Relaxed point defects in Ba3In4O9 (R32)

Each is one defect in a periodic cell, named by the atoms that it adds and removes. Nearby atoms may have rearranged, and its site needn't be the most stable one. Unless it was free, the lattice is the bulk crystal's, which may come from another functional.

Cs in place of one Ba atom (Ba11CsIn16O36, charge +1), loosely relaxed in r2SCAN:
64
Lattice="-5.9101 -3.4122 8.1587 0 6.8244 8.1587 -5.9101 3.4122 -8.1587" pbc="T T T"
In -5.922 3.379 -4.224
O -5.577 1.762 -2.708
O -7.435 3.968 -2.681
O -4.595 4.308 -2.65
Ba -8.86 1.693 -2.158
Ba -5.867 6.742 -2.167
Ba -2.928 1.731 -2.102
In -5.89 3.336 -1.161
O -7.298 2.214 -0.102
O -6.018 5.126 -0.095
O -7.268 7.811 -0.051
O -4.281 2.617 -0.016
O -4.298 7.453 0.023
Ba -5.835 -0.026 0.144
O -10.185 2.772 0.075
Ba -2.994 5.021 0.195
In -8.827 1.658 1.199
In -5.913 6.762 1.202
In -2.93 1.643 1.256
O -8.378 4.388 2.174
O -7.648 5.751 2.34
Cs -5.814 3.364 2.412
O -4.255 0.656 2.729
O -1.449 0.894 2.69
O -2.833 3.316 2.671
O -4.475 6.148 2.743
O -7.533 0.983 2.773
O -10.294 1.14 2.758
O -6.207 8.315 2.759
In -5.908 0.013 3.933
In -2.963 5.077 3.906
In -9.069 5.26 4.011
In -2.911 1.66 4.246
In -5.825 6.826 4.348
In -8.879 1.562 4.377
O -8.794 3.501 5.197
O -7.614 6.15 5.308
O -2.66 3.452 5.435
O -1.737 6.186 5.442
O -5.653 -1.616 5.487
O -7.385 0.643 5.534
O -4.583 1.034 5.475
O -4.535 5.579 5.459
O -10.499 5.773 5.619
Ba -5.97 3.364 6.026
In -8.893 5.105 6.938
In -2.967 5.084 6.896
In -5.86 0.002 6.958
Ba -2.906 1.743 7.884
O -7.31 4.4 8.095
Ba -0.043 6.789 8.069
O -7.257 -1.024 8.178
O -6.096 1.694 8.2
O -4.36 4.117 8.177
O -9.119 6.762 8.209
O -3.089 6.777 8.152
In -5.928 3.418 9.411
Ba -5.986 -0.032 10.288
Ba -8.874 5.07 10.292
Ba -2.94 5.095 10.265
O -7.347 2.533 10.826
O -6.223 5.119 10.839
O -4.529 2.897 11.016
In -6.025 3.48 12.446

Cs in place of one Ba atom (Ba11CsIn16O36, charge +2, atomic moments summing to 0.9 μB), loosely relaxed in r2SCAN:
64
Lattice="-5.9101 -3.4122 8.1587 0 6.8244 8.1587 -5.9101 3.4122 -8.1587" pbc="T T T"
In -5.907 3.384 -4.233
O -5.581 1.77 -2.722
O -7.415 3.988 -2.682
O -4.578 4.301 -2.625
Ba -8.876 1.69 -2.153
Ba -5.848 6.745 -2.187
Ba -2.908 1.741 -2.137
In -5.905 3.324 -1.188
O -7.31 2.234 -0.105
O -5.978 5.107 -0.077
O -7.287 7.786 -0.057
O -4.318 2.551 -0.011
O -4.324 7.461 0.007
O -10.2 2.75 0.08
Ba -5.868 -0.03 0.161
Ba -2.97 5.037 0.171
In -8.828 1.654 1.203
In -5.905 6.767 1.216
In -2.918 1.647 1.277
O -8.351 4.423 2.175
O -7.629 5.783 2.342
Cs -5.813 3.361 2.432
O -4.25 0.649 2.727
O -1.453 0.884 2.689
O -2.832 3.306 2.678
O -4.477 6.149 2.745
O -6.196 8.322 2.746
O -7.538 0.978 2.772
O -10.299 1.143 2.771
In -5.909 0.013 3.934
In -2.965 5.079 3.898
In -9.066 5.262 4.011
In -2.918 1.654 4.254
In -5.831 6.824 4.347
In -8.876 1.565 4.38
O -8.81 3.503 5.195
O -7.612 6.147 5.311
O -2.672 3.451 5.436
O -1.738 6.177 5.446
O -5.677 -1.621 5.498
O -7.374 0.667 5.54
O -4.574 1.018 5.476
O -4.532 5.585 5.455
O -10.499 5.78 5.618
Ba -5.984 3.362 6.022
In -8.896 5.103 6.933
In -2.977 5.078 6.878
In -5.864 0.001 6.958
Ba -2.936 1.736 7.891
O -7.333 4.362 8.098
O -3.065 6.79 8.141
O -7.288 -1 8.174
O -6.05 1.698 8.199
O -4.367 4.155 8.185
O -9.097 6.759 8.208
In -5.929 3.421 9.416
Ba -5.98 -0.019 10.284
Ba -8.87 5.071 10.292
Ba -2.957 5.081 10.292
O -7.343 2.519 10.826
O -6.22 5.116 10.844
O -4.529 2.894 11.016
In -6.026 3.475 12.447
Ba -5.927 3.391 16.207

One interstitial H atom (Ba12HIn16O36, charge +1), loosely relaxed in r2SCAN:
65
Lattice="-5.9101 -3.4122 8.1587 0 6.8244 8.1587 -5.9101 3.4122 -8.1587" pbc="T T T"
In -5.945 3.352 -4.253
O -7.461 3.98 -2.696
O -4.638 4.416 -2.706
O -5.626 1.769 -2.591
Ba -8.82 1.707 -2.151
Ba -2.957 1.75 -2.13
Ba -5.852 6.817 -2.138
In -5.913 3.446 -1.219
O -8.826 0.037 -0.038
O -3.139 0.023 -0.022
O -10.309 2.608 0.005
O -4.38 2.695 0.038
O -5.935 5.183 0
O -7.243 7.891 0.001
Ba -5.917 0.067 0.147
O -7.362 2.577 0.061
In -2.935 1.722 1.241
In -5.862 6.895 1.231
In -8.89 1.706 1.275
Ba -5.847 3.434 2.132
O -7.497 5.685 2.425
O -10.143 0.482 2.718
O -4.288 0.786 2.702
O -1.425 1.06 2.706
O -7.327 1.166 2.723
O -3.141 3.376 2.699
O -9.318 3.24 2.807
O -4.486 6.224 2.786
H -7.548 6.566 2.841
O -6.481 8.238 2.919
In -5.905 0.045 3.916
In -9.039 5.006 3.943
In -2.933 5.128 3.907
In -8.894 1.648 4.283
In -2.926 1.728 4.264
In -5.795 6.839 4.446
O -7.605 6.078 5.244
O -5.598 -1.614 5.44
O -2.573 3.492 5.447
O -1.696 6.24 5.437
O -7.444 0.594 5.462
O -4.59 1.068 5.469
O -8.67 3.439 5.524
O -4.478 5.595 5.481
O -10.452 5.732 5.539
Ba -5.925 3.392 6.015
In -5.886 0.004 6.902
In -8.814 5.137 6.909
In -2.917 5.119 6.918
O -7.338 -0.945 8.127
Ba -8.851 1.718 8.106
Ba -2.936 1.69 8.061
O -4.308 4.096 8.149
O -7.251 4.404 8.122
O -6.031 1.697 8.16
O -10.211 4.242 8.229
In -5.873 3.408 9.396
Ba -6.002 0.011 10.269
Ba -8.758 5.079 10.284
Ba -3.089 5.232 10.25
O -7.258 2.49 10.839
O -6.084 5.123 10.816
O -4.418 2.831 10.944
In -5.924 3.456 12.418
Ba -5.858 3.452 16.156

One interstitial H atom (Ba12HIn16O36, charge -1), loosely relaxed in r2SCAN:
65
Lattice="-5.9101 -3.4122 8.1587 0 6.8244 8.1587 -5.9101 3.4122 -8.1587" pbc="T T T"
Ba -5.913 3.425 -8.1
In -5.871 3.453 -4.264
O -5.665 1.785 -2.75
O -7.416 4.036 -2.728
O -4.549 4.41 -2.689
Ba -5.88 6.86 -2.158
Ba -8.898 1.709 -2.131
Ba -2.941 1.665 -2.137
In -5.905 3.401 -1.278
O -6.101 5.155 -0.073
O -3.08 0.008 0.007
O -7.282 2.378 -0.021
O -10.253 2.701 0.008
O -4.329 2.705 -0.03
Ba -8.866 5.112 0.025
O -7.27 7.855 -0.003
Ba -5.885 -0.001 0.171
In -8.854 1.687 1.242
In -5.893 6.84 1.221
In -2.944 1.732 1.251
Ba -5.839 3.507 2.089
O -7.613 0.526 2.611
O -8.704 3.364 2.636
O -5.836 8.527 2.633
O -4.358 0.861 2.657
O -1.528 0.894 2.682
O -10.346 1.063 2.704
O -2.944 3.354 2.72
O -4.512 5.993 2.697
O -7.353 6.107 2.676
In -5.942 0.117 3.92
In -8.828 5.104 3.888
In -2.939 5.12 3.91
H -6.465 2.239 4.055
In -8.746 1.728 4.23
In -5.885 6.842 4.244
In -2.968 1.696 4.264
O -10.307 5.882 5.445
O -7.477 6.051 5.444
O -5.792 -1.627 5.465
O -4.508 0.883 5.509
O -8.785 3.488 5.479
O -2.777 3.456 5.494
O -4.407 5.809 5.457
O -1.561 6.03 5.465
O -7.541 0.561 5.589
Ba -5.855 3.481 6.053
In -5.907 -0.009 6.917
In -8.844 5.144 6.898
In -2.927 5.118 6.922
Ba -8.847 1.703 7.938
O -10.245 4.12 8.126
O -9.081 6.823 8.14
O -7.288 -0.978 8.197
O -6.058 1.718 8.151
O -4.293 4.142 8.221
O -7.292 4.438 8.178
In -5.891 3.413 9.418
Ba -5.903 0.005 10.292
Ba -8.875 5.048 10.288
Ba -2.928 5.15 10.311
O -4.52 2.462 10.839
O -7.357 2.679 10.872
O -5.749 5.065 10.859
In -5.883 3.442 12.41

One interstitial H atom (Ba12HIn16O36, atomic moments summing to 0.7 μB), relaxed in r2SCAN:
65
Lattice="-5.9101 -3.4122 8.1587 0 6.8244 8.1587 -5.9101 3.4122 -8.1587" pbc="T T T"
Ba -5.904 3.425 -8.103
In -5.9 3.437 -4.265
O -5.669 1.785 -2.738
O -7.43 4.029 -2.721
O -4.576 4.414 -2.691
Ba -8.867 1.7 -2.124
Ba -2.931 1.677 -2.135
Ba -5.896 6.864 -2.139
In -5.906 3.406 -1.27
O -9.042 0.007 0.008
O -3.075 0.012 0
O -7.27 2.389 -0.007
O -10.235 2.728 0.005
O -4.325 2.716 -0.027
Ba -8.851 5.135 0.034
O -6.076 5.139 -0.031
O -7.286 7.83 0.003
Ba -5.877 0.006 0.092
In -8.84 1.713 1.245
In -2.943 1.735 1.243
In -5.89 6.846 1.236
Ba -5.843 3.493 2.097
O -5.849 8.524 2.641
O -7.517 0.656 2.671
O -4.388 0.902 2.654
O -1.535 0.897 2.674
O -10.333 1.019 2.692
O -8.682 3.342 2.688
O -2.943 3.362 2.707
O -4.501 6.003 2.696
O -7.347 6.094 2.684
In -5.875 -0.022 3.907
In -8.829 5.113 3.901
In -2.935 5.124 3.906
H -6.67 2.021 4.043
In -8.872 1.727 4.247
In -5.881 6.844 4.249
In -2.957 1.706 4.254
O -5.8 -1.634 5.469
O -7.461 0.68 5.511
O -4.549 0.911 5.452
O -8.769 3.486 5.494
O -2.779 3.46 5.482
O -4.407 5.811 5.458
O -10.297 5.888 5.451
O -7.464 6.045 5.458
O -1.559 6.03 5.468
Ba -5.866 3.477 6.043
In -5.891 0.009 6.912
In -8.843 5.147 6.908
In -2.924 5.119 6.914
Ba -8.845 1.723 8.013
O -6.062 1.725 8.137
O -10.252 4.147 8.143
O -7.296 -0.959 8.163
O -4.321 4.144 8.181
O -7.288 4.434 8.174
In -5.891 3.403 9.41
Ba -5.916 0.012 10.285
Ba -8.863 5.084 10.29
Ba -2.919 5.136 10.295
O -4.518 2.441 10.828
O -7.354 2.677 10.865
O -5.733 5.031 10.855
In -5.883 3.408 12.412

One O vacancy (Ba12In16O35, charge +2), relaxed in r2SCAN:
63
Lattice="-5.9101 -3.4122 8.1587 0 6.8244 8.1587 -5.9101 3.4122 -8.1587" pbc="T T T"
In -5.901 3.406 -4.301
O -4.626 4.445 -2.799
O -5.577 1.786 -2.745
O -7.424 4.015 -2.705
Ba -8.918 1.773 -2.268
Ba -2.919 1.72 -2.134
Ba -5.899 6.87 -2.135
In -5.899 3.385 -1.292
O -7.354 2.234 -0.119
O -10.31 2.378 -0.076
O -3.03 0.003 -0.008
O -4.378 2.703 -0.004
O -6.02 5.113 -0.035
Ba -5.786 0.001 0.083
Ba -2.955 5.083 0.167
In -2.96 1.74 1.247
In -5.928 6.831 1.246
In -8.831 1.768 1.279
Ba -5.89 3.461 2.128
O -7.495 0.628 2.526
O -10.272 0.818 2.555
O -4.478 6.007 2.625
O -1.557 0.891 2.682
O -4.433 1.052 2.709
O -8.719 3.294 2.722
O -2.844 3.424 2.65
O -7.324 5.972 2.74
O -6.009 8.447 2.695
In -5.91 -0.001 3.871
In -8.856 5.131 3.913
In -2.945 5.122 3.903
In -8.874 1.697 4.236
In -2.945 1.706 4.243
In -5.911 6.825 4.27
O -7.314 0.889 5.378
O -8.826 3.533 5.438
O -4.456 5.73 5.413
O -6.025 -1.601 5.452
O -4.488 0.83 5.499
O -2.806 3.405 5.495
O -1.578 5.967 5.478
O -7.525 6.135 5.544
O -10.305 6.077 5.684
Ba -5.922 3.395 6.039
In -5.925 0.013 6.895
In -8.844 5.067 6.877
In -2.98 5.091 6.898
Ba -2.93 1.752 7.968
O -7.379 -0.855 8.144
O -1.468 4.281 8.147
Ba -0.13 6.823 8.101
O -6.019 1.713 8.188
O -4.376 4.12 8.166
O -10.311 4.457 8.237
O -7.353 4.577 8.257
In -5.892 3.426 9.455
Ba -5.907 -0.061 10.277
Ba -2.893 5.124 10.281
Ba -8.928 5.048 10.42
O -7.415 2.812 10.872
O -5.552 5.029 10.893
O -4.647 2.332 10.995
In -5.902 3.425 12.467

One O vacancy (Ba12In16O35, charge +1, atomic moments summing to 0.6 μB), loosely relaxed in r2SCAN:
63
Lattice="-5.9101 -3.4122 8.1587 0 6.8244 8.1587 -5.9101 3.4122 -8.1587" pbc="T T T"
In -5.911 3.421 -4.263
O -5.486 1.872 -2.735
O -7.496 3.946 -2.71
O -4.69 4.572 -2.722
Ba -8.918 1.672 -2.152
Ba -2.865 1.645 -2.113
Ba -5.912 6.906 -2.121
In -5.899 3.432 -1.262
O -7.266 2.356 -0.054
Ba -11.809 0.017 0.011
O -3.054 0.001 0.025
O -4.312 2.746 -0.018
Ba -5.868 0.002 0.112
O -6.175 5.096 0.055
O -7.311 7.787 0.069
In -8.839 1.699 1.214
In -2.918 1.749 1.237
In -5.874 6.812 1.24
Ba -5.867 3.299 2.119
O -7.41 0.836 2.643
O -10.246 0.791 2.671
O -4.355 0.891 2.662
O -1.482 0.918 2.674
O -8.794 3.309 2.687
O -2.906 3.361 2.723
O -4.789 5.799 2.806
O -6.154 8.325 2.769
In -5.916 -0.006 3.905
In -8.89 5.101 3.886
In -2.97 5.105 3.924
In -8.878 1.702 4.245
In -2.945 1.693 4.246
In -5.813 6.892 4.383
O -7.508 6.118 5.316
O -4.622 0.971 5.429
O -5.783 -1.651 5.465
O -7.484 0.648 5.461
O -2.836 3.42 5.518
O -8.681 3.488 5.484
O -10.338 5.825 5.482
O -4.361 5.849 5.524
O -1.536 5.95 5.48
Ba -5.88 3.458 6.012
In -5.923 0.009 6.896
In -8.847 5.125 6.899
In -2.924 5.095 6.948
Ba -2.988 1.695 7.949
Ba -8.842 1.699 8.014
O -4.342 -0.699 8.148
O -6.116 1.72 8.132
O -7.257 4.478 8.126
O -9.03 6.822 8.129
O -7.27 -0.986 8.163
O -10.218 4.119 8.219
O -4.338 4.121 8.19
In -5.932 3.403 9.394
Ba -5.891 -0.028 10.275
Ba -8.808 5.173 10.279
Ba -3 5.219 10.306
O -5.809 5.055 10.835
O -4.629 2.437 10.862
O -7.498 2.782 10.859
In -5.919 3.402 12.412
